Relaxed structures: amorphous Ge31As27S37.4Se4.6

A learned potential made each cell by melting and quenching, and set its density. DFT then relaxed only the atoms.

A cell of the glass (As22Ge25S30Se4), relaxed in r2SCAN-D3:
81
Lattice="12.8391 0 0 0 12.8391 0 0 0 12.8391" pbc="T T T"
Ge 2.365 0.457 0.167
S 7.967 0.479 0.216
Ge 8.514 9.251 0.191
Ge 4.306 4.364 0.266
Ge 6.199 11.938 0.323
S 2.431 9.368 0.368
Se 2.375 3.045 0.836
As 2.055 7.177 0.843
Ge 11.704 10.967 0.759
As 10.695 4.984 0.893
S 11.879 0.387 1.111
S 7.905 7.38 1.188
S 8.849 3.829 1.681
Ge 0.853 9.962 1.857
As 9.784 10.233 2.05
S 4.636 5.576 2.078
As 9.983 7.013 2.085
Ge 8.465 12.252 2.133
S 2.86 0.153 2.54
S 6.357 11.512 2.522
S 0.408 7.957 2.857
S 5.159 2.126 3.219
Ge 11.415 0.729 3.274
As 8.387 5.371 3.294
Ge 2.8 2.48 3.374
Ge 6.051 4.311 3.424
Ge 1.513 11.547 3.601
S 12.126 2.776 3.684
S 9.217 0.665 3.827
S 3.846 8.782 3.898
As 2.158 7.4 4.398
S 12.478 12.173 4.663
S 8.149 9.554 4.945
Ge 5.828 0.94 5.216
As 6.987 7.594 5.244
Ge 2.846 10.35 5.238
Ge 9.277 4.028 5.29
S 4.987 5.274 5.299
S 0.55 4.778 5.686
As 0.137 2.574 5.864
S 10.619 7.217 5.865
Ge 10.321 9.48 6.133
S 7.361 2.696 6.215
As 1.156 8.901 6.204
As 8.748 6.284 6.547
S 4.078 2.037 6.606
S 4.2 11.383 6.601
Ge 5.509 3.803 6.853
Ge 7.244 10.333 7.102
Ge 2.285 5.017 7.21
S 6.072 8.179 7.31
As 10.566 0.418 7.368
As 10.9 2.851 7.436
Ge 2.11 12.111 7.59
As 2.65 8.371 8.103
S 9.166 9.397 8.246
S 1.598 2.943 8.429
Se 0.912 6.701 8.747
Ge 7.945 7.426 8.78
Ge 3.321 1.28 8.851
S 5.518 4.607 8.865
As 8.702 0.204 9.076
As 12.481 10.338 9.101
As 12.279 12.818 9.112
As 8.424 2.615 9.486
As 2.047 10.344 9.514
Ge 11.409 3.467 9.848
S 10.896 5.672 9.943
Ge 5.89 2.467 9.978
As 0.97 3.18 10.595
As 10.425 12.834 10.808
Ge 1.375 5.615 10.856
Ge 11.188 10.51 11.197
S 9.957 8.651 11.423
As 9.786 2.8 11.559
As 9.391 5.301 11.654
Se 3.573 6.258 11.662
S 6.697 10.082 12.004
S 4.414 12.673 12.098
Se 6.224 3.463 12.233
S 0.202 6.686 12.422

A cell of the glass (As22Ge25S30Se4), relaxed in r2SCAN-D3:
81
Lattice="12.8391 0 0 0 12.8391 0 0 0 12.8391" pbc="T T T"
S 7.944 11.885 0.337
Ge 6.601 4.334 0.604
Ge 1.27 8.82 0.587
Ge 9.708 0.578 0.874
Ge 4.812 7.787 0.904
Ge 2.406 3.673 0.951
S 10.694 7.175 1.298
S 8.708 4.177 1.466
S 1.988 5.886 1.581
S 5.542 9.595 2.047
Ge 3.767 10.964 2.056
As 4.767 3.925 2.225
As 12.727 0.761 2.318
As 11.086 11.735 2.269
Ge 7.088 12.252 2.349
As 4.842 0.33 2.365
Ge 9.285 6.008 2.629
Ge 3.99 6.205 2.57
S 12.328 4.235 2.812
S 8.43 1.169 2.971
S 7.596 7.313 3.318
Ge 1.511 10.653 3.544
As 11.395 2.396 3.701
S 1.473 0.11 3.803
As 1.115 5.089 4.248
As 9.733 12.536 4.192
As 7.763 10.955 4.33
Se 0.5 7.398 4.351
Ge 5.217 3.033 4.559
S 10.094 5.66 4.688
As 4.582 0.55 4.77
As 4.404 7.05 4.795
S 7.375 3.156 5.166
Ge 8.194 6.639 5.415
S 2.857 10.289 5.421
Se 6.611 12.524 5.741
As 12.531 2.134 5.923
As 4.323 4.908 6.042
Ge 2.323 7.964 6.012
Ge 6.74 4.937 6.317
Se 0.108 4.43 6.376
S 11.631 10.371 6.689
S 8.404 8.118 7.128
As 10.376 2.06 7.204
Ge 2.192 11.769 7.531
S 12.141 7.129 7.983
S 8.321 11.401 8.122
S 3.017 2.533 8.28
Ge 10.531 11.417 8.341
S 7.511 4.731 8.433
S 6.698 1.669 8.487
Ge 12.495 9.257 8.459
As 10.602 4.093 8.61
As 11.508 0.694 8.871
Ge 7.865 6.857 8.949
Se 1.835 9.86 9.02
S 4.173 11.945 8.964
Ge 4.001 4.526 9.123
S 2.611 6.358 9.09
Ge 4.586 1.252 9.186
Ge 0.502 6.097 9.584
As 7.609 12.827 9.724
As 12.743 3.753 9.842
S 11.128 10.101 10.036
As 5.855 7.553 10.246
S 9.546 7.177 10.546
As 9.84 0.836 10.631
As 9.389 3.262 10.62
S 6.663 9.495 10.99
Ge 4.529 2.047 11.537
S 0.047 7.231 11.551
S 3.739 4.145 11.731
As 11.434 3.736 11.966
Ge 11.01 6.144 12.157
Ge 8.547 8.771 12.181
S 3.314 8.503 12.271
S 2.761 0.932 12.367
S 6.622 2.295 12.443
S 0.948 10.918 12.395
As 6.688 6.756 12.471
Ge 3.071 11.518 12.514

A cell of the glass (As22Ge25S30Se3), relaxed in r2SCAN-D3:
80
Lattice="12.7762 0 0 0 12.7762 0 0 0 12.7762" pbc="T T T"
Ge 7.098 11.723 0.227
S 7.222 4.004 0.636
Ge 8.426 8.638 0.807
As 1.734 12.4 0.759
S 6.302 7.569 0.91
S 3.634 3.044 1.061
S 0.014 9.118 1.076
Ge 2.224 9.634 1.138
S 0.21 2.996 1.231
Ge 12.051 12.524 1.183
S 5.376 10.913 1.426
Ge 5.81 2.184 1.569
Ge 3.719 5.468 1.558
S 8.399 12.171 2.02
As 12.078 5.981 2.588
As 11.815 10.503 2.566
As 12.509 1.503 2.891
As 2.01 0.51 3.096
Ge 6.612 11.471 3.236
As 1.677 5.628 3.279
S 2.734 9.678 3.356
As 9.797 8.108 3.697
Ge 1.109 11.128 3.802
As 8.754 5.859 4.024
As 10.9 4.519 4.223
S 5.162 6.347 4.18
As 12.112 7.725 4.34
S 5.668 0.32 4.369
Ge 4.673 3.96 4.476
S 6.853 9.666 4.505
As 2.018 3.613 4.555
S 9.923 11.646 5.01
Ge 8.949 9.592 5.453
As 1.663 5.705 5.737
As 11.943 5.901 5.998
S 8.223 5.996 6.233
Ge 5.941 6.122 6.215
As 1.03 11.581 6.241
As 2.778 0.579 6.304
Ge 5.005 11.871 6.276
S 7.635 2.384 6.519
Ge 11.283 12.047 6.721
S 4.844 4.324 6.803
S 11.248 1.465 6.993
S 5.347 7.855 7.569
S 0.627 8.283 7.579
As 2.148 9.965 7.642
Ge 6.3 0.924 7.714
Ge 9.232 1.89 7.919
As 8.561 9.922 7.938
Se 10.773 10.655 8.548
Ge 2.994 1.095 8.705
As 8.93 7.631 8.753
S 1.405 2.711 8.896
S 8.121 0.385 9.131
S 9.816 3.682 9.149
S 4.95 2.069 9.162
As 1.496 7.101 9.284
Ge 6.605 7.689 9.399
Se 12.092 6.101 9.648
Ge 0.981 10.904 9.737
S 6.004 5.76 10.433
Se 2.933 12.253 10.441
S 12.006 0.81 10.468
S 6.003 9.547 10.502
Ge 11.094 2.794 10.785
As 1.963 3.672 10.826
S 1.552 8.816 10.817
Ge 10.21 8.196 10.853
Ge 7.581 2.554 11.26
As 8.067 10.219 11.261
As 12.542 4.665 11.585
Ge 10.466 12.589 11.941
Ge 3.613 8.273 12.109
S 6.136 0.846 12.212
S 9.663 2.048 12.435
Ge 7.04 5.981 12.379
S 9.265 6.621 12.366
S 2.436 6.319 12.662
Ge 1.838 2.021 12.76

A cell of the glass (As22Ge25S31Se4), relaxed in r2SCAN-D3:
82
Lattice="12.8936 0 0 0 12.8936 0 0 0 12.8936" pbc="T T T"
S 9.191 11.704 0.039
S 9.135 3.891 0.18
S 3.262 4.391 0.301
Ge 7.767 8.306 0.333
S 9.824 7.343 0.435
As 6.769 1.79 0.577
Ge 3.722 8.595 0.63
Ge 0.158 9.421 0.852
S 4.852 0.685 1.068
S 0.279 7.188 1.065
S 2.13 10.244 1.231
S 5.306 10.092 1.727
Ge 5.89 5.462 2.05
S 11.615 10.575 2.129
Ge 12.329 3.746 2.161
Ge 9.79 4.281 2.341
S 3.934 7.084 2.605
S 7.448 7.27 2.676
Ge 5.611 8.458 3.138
S 9.067 12.766 3.122
Se 12.57 1.576 3.2
Ge 10.226 1.89 3.165
Ge 12.867 6.951 3.261
S 0.695 4.932 3.664
S 3.219 2.546 3.816
S 1.696 12.022 3.822
S 10.83 7.612 4.022
Ge 11.942 9.56 4.088
S 1.044 8.589 4.384
S 6.769 2.274 4.54
As 3.263 10.674 4.841
Ge 2.682 0.732 4.957
S 4.804 5.387 5.082
Ge 4.838 3.194 5.198
S 6.048 9.223 5.199
Ge 9.499 12.669 5.251
S 4.531 12.466 5.437
S 10.1 1.971 5.662
As 8.531 5.573 5.708
As 11.531 11.368 5.795
Ge 8.146 3.174 6.089
Se 8.184 11.272 6.626
S 1.363 1.274 6.67
Ge 6.254 5.881 6.738
As 4.971 8.116 6.88
As 11.688 4.492 7.098
As 2.09 10.187 7.093
Ge 0.629 12.124 7.13
S 4.315 2.685 7.293
As 10.189 10.309 7.614
S 0.522 5.794 7.695
As 9.875 6.003 7.682
As 7.689 2.634 8.414
As 5.689 4.038 8.427
As 6.299 9.401 8.556
As 5.541 11.794 8.609
As 3.134 11.631 8.796
As 10.412 12.294 9.149
Se 12.781 12.584 9.354
As 8.848 4.5 9.467
As 10.912 3.187 9.575
Ge 3.969 6.589 9.596
S 2.345 3.387 9.793
Ge 0.972 5.193 9.798
S 8.851 9.105 10.44
S 1.995 6.988 10.646
As 5.146 8.643 10.592
As 3.241 10.228 10.766
Ge 10.117 10.77 11.13
As 5.244 11.679 11.105
As 11.926 4.747 11.195
Ge 10.548 7.537 11.181
S 5.926 2.674 11.467
Se 12.309 9.701 11.453
Ge 4.746 5.036 11.614
As 8.047 0.383 11.733
Ge 9.812 2.194 11.713
Ge 4.245 1.027 11.817
Ge 2.336 2.741 11.946
S 11.635 1.195 12.638
Ge 12.891 3.058 12.717
S 6.373 6.077 12.742

A cell of the glass (As22Ge25S30Se4), relaxed in r2SCAN-D3:
81
Lattice="12.8391 0 0 0 12.8391 0 0 0 12.8391" pbc="T T T"
S 1.946 2.725 0.144
Ge 0.292 0.918 0.265
As 10.49 6.7 0.267
Ge 3.131 9.543 0.728
S 11.48 11.082 0.806
Se 8.226 10.397 0.976
As 12.202 5.172 1.281
S 2.343 11.648 1.35
Se 1.017 8.401 1.635
Se 4.463 3.868 1.821
As 5.151 8.563 1.926
As 10.548 3.455 1.957
Ge 0.42 10.721 1.999
As 6.774 3.587 2.438
Ge 6.308 10.685 2.415
As 12.106 1.607 2.481
Ge 10 11.227 2.76
As 5.085 12.767 2.951
Ge 1.503 2.816 3.112
As 7.254 1.203 3.165
S 10.253 8.992 3.586
As 11.876 5.887 3.682
As 0.934 7.556 4.046
As 4.238 7.876 3.964
S 0.071 11.286 4.113
S 7.06 10.363 4.521
S 2.615 1.239 4.625
Ge 6.444 3.875 4.823
As 0.739 4.515 4.785
Ge 12.077 9.283 4.787
As 3.254 9.872 4.865
As 5.255 11.535 5.193
S 7.307 1.874 5.34
S 7.613 5.641 5.379
S 4.447 4.316 5.826
S 11.493 1.199 5.995
Ge 3.316 2.381 6.335
Ge 12.579 3.112 6.434
S 1.521 7.003 6.782
Ge 6.054 6.524 6.86
S 10.674 6.251 7.138
As 2.993 8.77 7.195
As 11.742 9.698 7.249
S 8.87 12.315 7.297
S 1.546 12.367 7.424
S 1.645 2.97 7.677
S 4.682 1.252 7.751
Ge 10.303 1.096 7.882
Ge 12.392 7.45 7.943
Ge 1.176 10.241 7.923
Se 7.122 9.322 8.034
Ge 11.129 4.271 8.063
S 9.23 3.042 8.223
S 7.158 5.749 8.761
Ge 3.245 12.719 8.79
Ge 8.252 11.151 9.091
S 4.351 10.851 9.28
S 11.678 0.631 9.589
As 7.891 7.653 9.669
Ge 7.067 2.135 10.225
S 0.963 9.935 10.158
As 0.221 6.809 10.32
As 4.095 7.373 10.258
As 11.839 4.617 10.397
S 9.714 10.438 10.532
Ge 2.036 2.949 10.642
S 7.104 12.484 10.568
S 2.533 0.631 10.757
Ge 3.115 9.655 10.852
S 4.642 3.328 11.007
Ge 11.675 2.051 11.323
As 9.641 5.264 11.31
As 6.172 8.105 11.464
S 11.595 7.962 11.616
Ge 9.067 12.175 12.027
S 3.164 6.423 12.138
S 7.605 2.25 12.486
Ge 9.707 3.082 12.465
S 6.724 6.152 12.527
Ge 4.833 5.005 12.56
Ge 4.061 1.656 12.794

A cell of the glass (As22Ge26S31Se4), relaxed in r2SCAN-D3:
83
Lattice="12.9437 0 0 0 12.9437 0 0 0 12.9437" pbc="T T T"
S 7.805 4.954 0.139
S 12.357 8.007 0.119
Ge 3.076 3.099 0.169
Ge 2.532 5.538 0.401
S 5.34 2.54 0.473
As 1.594 1.193 0.645
Ge 4.22 7.971 0.65
Ge 5.954 0.08 0.946
S 11.051 1.055 0.953
Ge 9.963 5.264 1.13
S 7.123 10.53 1.087
As 9.511 7.714 1.448
S 2.522 10.68 1.562
Ge 11.774 11.87 1.562
Ge 3.455 12.749 1.555
As 6.306 4.125 1.739
Ge 6.264 8.61 1.991
S 2.836 6.962 2.122
S 0.123 3.184 2.542
S 7.75 7.13 2.828
Ge 11.046 2.177 2.861
As 9.597 11.835 2.981
As 7.765 2.718 3.225
As 9.788 4.253 3.299
As 6.019 0.514 3.468
As 3.68 1.034 3.688
S 0.749 0.011 3.873
S 12.569 6.474 3.87
S 5.47 9.716 3.886
S 9.739 9.993 4.292
Ge 0.219 4.394 4.365
As 10.174 0.641 4.639
As 11.976 9.909 4.565
Se 2.494 4.313 4.938
Ge 6.89 11.627 4.915
As 6.585 4.063 5.056
As 2.594 8.663 5.115
As 2.577 12.357 5.133
As 4.322 6.849 5.3
Ge 12.124 12.281 5.312
As 6.254 8.363 5.568
Ge 0.65 7.303 5.698
S 11.89 3.595 6.043
S 8.301 4.762 6.377
S 12.136 8.804 6.532
S 5.892 2.506 6.584
S 5.267 11.895 6.642
Ge 1.709 0.923 6.903
Ge 1.782 5.453 7.01
Ge 5.125 9.767 7.261
Ge 0.706 3.212 7.398
S 12.851 12.549 7.395
As 2.854 8.916 7.624
As 3.855 6.604 7.742
Ge 7.56 3.264 7.85
S 9.258 1.897 8.259
S 3.119 0.709 8.619
As 9.724 10.507 8.619
S 6.001 9.13 9.265
Se 12.755 2.627 9.539
Se 10.337 8.386 9.555
S 6.717 4.165 9.719
Ge 7.576 10.554 9.841
S 6.731 12.631 9.868
Ge 8.727 0.642 10.043
Se 0.854 6.633 10.004
As 10.752 12.198 10.144
Ge 1.9 1.702 10.182
S 0.488 10.259 10.258
Ge 2.263 8.761 10.425
S 10.224 4.971 10.602
S 3.195 3.356 10.896
Ge 8.385 3.854 11.144
Ge 11.788 9.239 11.275
S 1.597 0.085 11.638
S 8.663 1.837 11.927
S 4.32 6.261 12.131
Ge 0.305 6.092 12.192
Ge 8.243 9.981 12.151
As 10.46 11.039 12.312
As 11.5 4.258 12.368
S 8.421 7.795 12.39
As 3.428 9.959 12.545
